Relaxed point defects in B2ZnO4 (I-4)

Each is one defect in a periodic cell, named by the atoms that it adds and removes. Nearby atoms may have rearranged, and its site needn't be the most stable one. Unless it was free, the lattice is the bulk crystal's, which may come from another functional.

Si in place of one B atom (B31O64SiZn16, charge +1), relaxed in r2SCAN:
112
Lattice="0 -8.4027 -6.572 -8.4027 0 -6.572 8.4027 0 -6.572" pbc="T T T"
O -1.017 -6.934 -17.258
B -2.094 -6.307 -16.428
Zn -0.001 -4.147 -16.34
O -2.729 -7.366 -15.619
O 1.474 -7.335 -15.59
O -1.468 -5.258 -15.605
B 2.106 -8.395 -14.784
B -2.105 -4.22 -14.797
O -5.234 -7.787 -13.996
O -1.05 -7.767 -13.979
O 3.142 -7.766 -13.958
O -3.152 -4.848 -13.987
O 1.06 -4.822 -13.973
O -1.042 -3.574 -13.991
Zn 2.093 -6.297 -13.155
B 4.188 -8.399 -13.145
Zn -2.105 -6.31 -13.134
B -0.003 -4.214 -13.145
B 4.202 -4.201 -13.127
Zn 6.259 -6.224 -13.034
Zn 2.143 -2.178 -13.035
O 0.635 -7.353 -12.311
O 4.829 -7.36 -12.299
O -7.677 -7.255 -12.265
O -3.581 -7.343 -12.317
O -0.637 -5.261 -12.332
O 3.554 -5.25 -12.303
O -4.843 -5.239 -12.339
O -3.559 -3.163 -12.339
O 0.615 -3.168 -12.294
O -0.726 -1.148 -12.266
B -4.216 -6.28 -11.514
B -0.008 -6.297 -11.506
B 4.183 -6.297 -11.493
B -4.186 -2.123 -11.514
B -8.369 -6.213 -11.431
B -0.034 -2.189 -11.432
O -5.273 -6.897 -10.7
O -1.067 -6.929 -10.7
O 3.145 -6.934 -10.684
O 1.037 -5.674 -10.672
O 5.257 -5.668 -10.694
O -3.159 -5.639 -10.719
O -5.243 -2.762 -10.718
O 3.146 -2.734 -10.693
O -3.129 -1.505 -10.7
O 1.018 -1.469 -10.686
O -7.357 -5.597 -10.616
O -1.045 -2.806 -10.615
Zn 4.256 -8.402 -9.95
B -2.134 -6.295 -9.884
B 2.096 -6.308 -9.862
Zn -4.201 -4.201 -9.858
Zn 4.201 -4.201 -9.859
B -6.269 -2.107 -9.884
B 2.094 -2.096 -9.856
B -6.295 -6.268 -9.834
Zn 0.001 -4.256 -9.769
B -2.107 -2.134 -9.834
Zn 0 0 -9.764
O -2.805 -7.357 -9.103
O -5.597 -1.045 -9.103
O 1.469 -7.385 -9.033
O -1.505 -5.273 -9.019
O 2.734 -5.256 -9.024
O -5.64 -5.243 -8.999
O -2.762 -3.159 -9
O -6.897 -3.13 -9.019
O 1.468 -3.145 -9.034
O 5.669 -3.146 -9.025
O -1.474 -1.067 -9.017
O 2.729 -1.036 -9.047
B -2.19 -8.369 -8.287
B -6.213 -0.033 -8.287
B -6.28 -4.186 -8.204
B -2.122 -4.217 -8.204
B 2.105 -4.183 -8.225
B -2.106 -0.007 -8.211
O -1.148 -7.676 -7.453
O -7.255 -0.726 -7.453
O -3.163 -4.844 -7.379
O 1.043 -4.828 -7.418
O -5.239 -3.559 -7.379
O -1.059 -3.58 -7.401
O 3.153 -3.554 -7.415
O -3.142 -0.637 -7.386
O 1.05 -0.635 -7.406
O 5.235 -0.615 -7.423
Zn 2.178 -6.259 -6.683
Zn 6.224 -2.144 -6.684
B 0.003 -4.188 -6.573
B 4.201 -4.201 -6.591
Zn -2.093 -2.106 -6.583
Zn 2.105 -2.093 -6.562
B -4.188 -0.003 -6.573
B 0 0 -6.573
O 0.637 -3.142 -5.76
O -0.615 -5.234 -5.723
O -3.555 -3.153 -5.731
O -0.635 -1.05 -5.74
O 3.581 -1.06 -5.745
O -4.829 -1.043 -5.728
B -4.183 -2.105 -4.921
B 0.008 -2.106 -4.935
O -1.036 -2.729 -4.099
O -3.144 -1.468 -4.113
O 1.068 -1.473 -4.129
Zn -4.256 -0.001 -3.378
Zn 0 0 -3.381
B -2.096 -2.094 -3.29
O -1.469 -1.017 -2.46
Si 0 0 -0.001

Si in place of one B atom (B31O64SiZn16, charge -1), relaxed in r2SCAN:
112
Lattice="0 -8.4027 -6.572 -8.4027 0 -6.572 8.4027 0 -6.572" pbc="T T T"
O -0.998 -6.931 -17.251
B -2.062 -6.294 -16.444
B 2.11 -6.261 -16.379
Zn 0.026 -4.16 -16.349
O -2.72 -7.353 -15.632
O 1.461 -7.325 -15.57
O -1.448 -5.26 -15.589
B 2.092 -8.384 -14.768
B -2.1 -4.225 -14.775
O -5.305 -7.853 -13.987
O -1.049 -7.777 -13.985
O -3.157 -4.859 -13.977
O -1.059 -3.58 -13.951
O 3.122 -7.758 -13.929
O 1.051 -4.788 -13.937
Zn -2.123 -6.333 -13.168
Zn 2.088 -6.262 -13.122
B -4.198 -4.213 -13.141
B -0.03 -4.225 -13.078
Si 0.313 -0.328 -13.114
Zn 2 -1.937 -12.932
O 0.637 -7.375 -12.307
O 4.862 -7.354 -12.335
O -7.673 -7.289 -12.278
O -3.593 -7.32 -12.34
O -4.85 -5.253 -12.318
O -0.677 -5.335 -12.349
O 3.583 -5.224 -12.317
O -3.55 -3.179 -12.319
O -0.799 -1.216 -12.156
O 0.535 -3.302 -12.126
B -8.342 -6.261 -11.475
B -4.212 -6.287 -11.492
B 0.001 -6.316 -11.504
B 4.253 -6.27 -11.549
B -4.188 -2.144 -11.498
B -0.102 -2.251 -11.366
O 3.217 -6.877 -10.752
O 1.081 -5.622 -10.763
O -3.143 -5.661 -10.683
O 5.318 -5.649 -10.732
O -5.25 -2.798 -10.732
O 3.134 -2.695 -10.687
O -3.151 -1.532 -10.667
O -5.241 -6.901 -10.641
O -1.022 -6.939 -10.642
O -7.337 -5.613 -10.625
O 0.934 -1.53 -10.554
O -1.11 -2.864 -10.521
Zn 4.279 -8.367 -10.008
B 2.181 -6.22 -9.944
Zn 4.251 -4.164 -9.943
B -2.103 -6.311 -9.838
Zn 0.047 -4.266 -9.768
Zn -4.21 -4.219 -9.828
B -2.138 -2.155 -9.789
B 2.075 -2.09 -9.824
B 6.31 -2.105 -9.832
Zn -0.01 0 -9.807
O -5.568 -1.005 -9.21
O 1.61 -7.215 -9.147
O 2.806 -5.166 -9.095
O -2.746 -7.362 -9.03
O -1.485 -5.268 -8.991
O -5.65 -5.223 -8.953
O 5.674 -3.178 -9.022
O -6.89 -3.113 -9.027
O 1.491 -3.14 -8.979
O -1.493 -1.071 -9.007
O 2.722 -1.017 -9.028
O -2.804 -3.159 -8.934
B 2.146 -8.389 -8.443
B -2.121 -4.219 -8.175
B 2.152 -4.177 -8.221
B -2.111 -0.008 -8.22
B 6.278 -0.015 -8.195
B -6.285 -4.122 -8.148
O 1.081 -4.843 -7.43
O -1.044 -3.579 -7.396
O 3.169 -3.552 -7.379
O 5.178 -0.656 -7.433
O -3.15 -0.622 -7.399
O 1.045 -0.643 -7.398
O -1.129 -7.855 -7.307
O -3.146 -4.843 -7.349
O -5.262 -3.494 -7.322
Zn 2.148 -6.317 -6.675
Zn -2.039 -6.322 -6.567
B -4.207 -4.163 -6.552
B 0.023 -4.204 -6.579
Zn -2.107 -2.104 -6.588
Zn 6.237 -2.118 -6.634
B -4.207 -0.014 -6.575
B -0.005 -0.01 -6.567
B 4.191 -0.001 -6.57
Zn 2.107 -2.091 -6.549
O 0.64 -3.153 -5.764
O -0.65 -1.066 -5.751
O -0.591 -5.249 -5.743
O -3.54 -3.143 -5.703
O 3.582 -1.059 -5.718
O -4.736 -1.01 -5.678
B -4.175 -2.075 -4.907
B 0.007 -2.108 -4.934
O 1.074 -1.473 -4.169
O -1.026 -2.739 -4.091
O -3.134 -1.478 -4.07
B 2.138 -2.098 -3.337
Zn -4.205 -0.002 -3.297
Zn 0.01 -0.003 -3.259
O -1.508 -1.075 -2.428
O 0.846 -0.534 -1.54

Si in place of one B atom (B31O64SiZn16, atomic moments summing to 0.6 μB), loosely relaxed in r2SCAN:
112
Lattice="0 -8.4027 -6.572 -8.4027 0 -6.572 8.4027 0 -6.572" pbc="T T T"
O -0.998 -6.933 -17.255
B -2.073 -6.302 -16.439
B 2.114 -6.262 -16.381
Zn -0.003 -8.401 -16.345
Zn 0.013 -4.147 -16.333
O -2.721 -7.362 -15.63
O 1.47 -7.327 -15.571
O -1.458 -5.261 -15.6
B 2.101 -8.389 -14.768
B 6.259 -8.397 -14.795
B -2.103 -4.228 -14.788
O -5.287 -7.839 -13.983
O -1.051 -7.775 -13.98
O -3.154 -4.861 -13.983
O 1.053 -4.807 -13.958
O -1.05 -3.585 -13.974
O 3.135 -7.761 -13.938
Zn -2.115 -6.327 -13.147
Zn 2.088 -6.277 -13.133
Zn 6.323 -6.274 -13.096
B -4.195 -4.213 -13.149
B -0.017 -4.225 -13.112
B 4.192 -4.171 -13.119
Si 0.168 -0.161 -13.104
Zn 2.034 -2.02 -13.001
O 0.636 -7.362 -12.306
O 4.85 -7.355 -12.317
O -3.591 -7.337 -12.328
O -7.658 -7.248 -12.278
O -4.838 -5.251 -12.321
O -0.659 -5.301 -12.334
O 3.568 -5.232 -12.309
O -3.548 -3.179 -12.33
O 0.581 -3.229 -12.223
O -0.772 -1.201 -12.211
B -4.208 -6.291 -11.494
B -0.002 -6.311 -11.495
B 4.221 -6.278 -11.525
B -4.18 -2.141 -11.51
B -8.349 -6.227 -11.449
B -0.068 -2.229 -11.391
O -5.249 -6.901 -10.655
O 3.184 -6.898 -10.723
O -3.142 -5.662 -10.692
O 5.293 -5.658 -10.716
O 1.062 -5.637 -10.717
O -5.241 -2.79 -10.734
O 3.139 -2.712 -10.68
O -3.132 -1.528 -10.689
O -1.029 -6.943 -10.649
O -7.342 -5.6 -10.61
O -1.076 -2.85 -10.564
O 0.964 -1.508 -10.599
Zn 4.286 -8.379 -10.009
B 2.139 -6.26 -9.909
Zn 4.226 -4.185 -9.91
B -2.106 -6.31 -9.848
Zn -4.203 -4.215 -9.842
B -2.12 -2.152 -9.811
B 2.083 -2.094 -9.832
B 6.307 -2.099 -9.846
Zn 0.023 -4.263 -9.749
O -5.555 -1.02 -9.185
O 1.546 -7.299 -9.106
O 2.774 -5.215 -9.056
O -2.76 -7.359 -9.042
O -1.492 -5.273 -8.989
O -5.638 -5.231 -8.963
O -2.783 -3.163 -8.966
O 5.671 -3.164 -9.023
O -6.882 -3.12 -9.028
O 1.484 -3.145 -8.997
O -1.485 -1.073 -9.011
O 2.725 -1.026 -9.03
B -2.124 -4.216 -8.182
B 2.132 -4.182 -8.218
B -6.279 -4.149 -8.17
B -2.11 -0.011 -8.216
O -1.114 -7.779 -7.356
O -3.16 -4.836 -7.358
O 1.063 -4.835 -7.42
O -1.052 -3.577 -7.393
O 3.164 -3.559 -7.39
O -3.148 -0.632 -7.391
O 1.048 -0.637 -7.397
O 5.213 -0.638 -7.421
O -5.267 -3.507 -7.332
Zn 2.18 -6.278 -6.682
Zn 6.23 -2.141 -6.666
B 0.015 -4.193 -6.57
Zn -2.101 -2.103 -6.581
Zn 2.108 -2.092 -6.556
B -4.2 -0.017 -6.571
B -0.002 -0.004 -6.564
B 4.194 0 -6.569
O 0.641 -3.143 -5.759
O -0.603 -5.233 -5.723
O -3.549 -3.144 -5.709
O -0.642 -1.058 -5.743
O 3.588 -1.063 -5.731
O -4.791 -1.031 -5.704
B -4.186 -2.089 -4.91
B 0.008 -2.102 -4.931
O -1.029 -2.73 -4.09
O -3.142 -1.467 -4.087
O 1.075 -1.471 -4.146
B 2.149 -2.105 -3.335
Zn -4.22 -0.001 -3.312
Zn 0.029 -0.021 -3.256
O -1.486 -1.05 -2.438
B 2.181 -0.018 -1.818
O 0.97 -0.681 -1.31
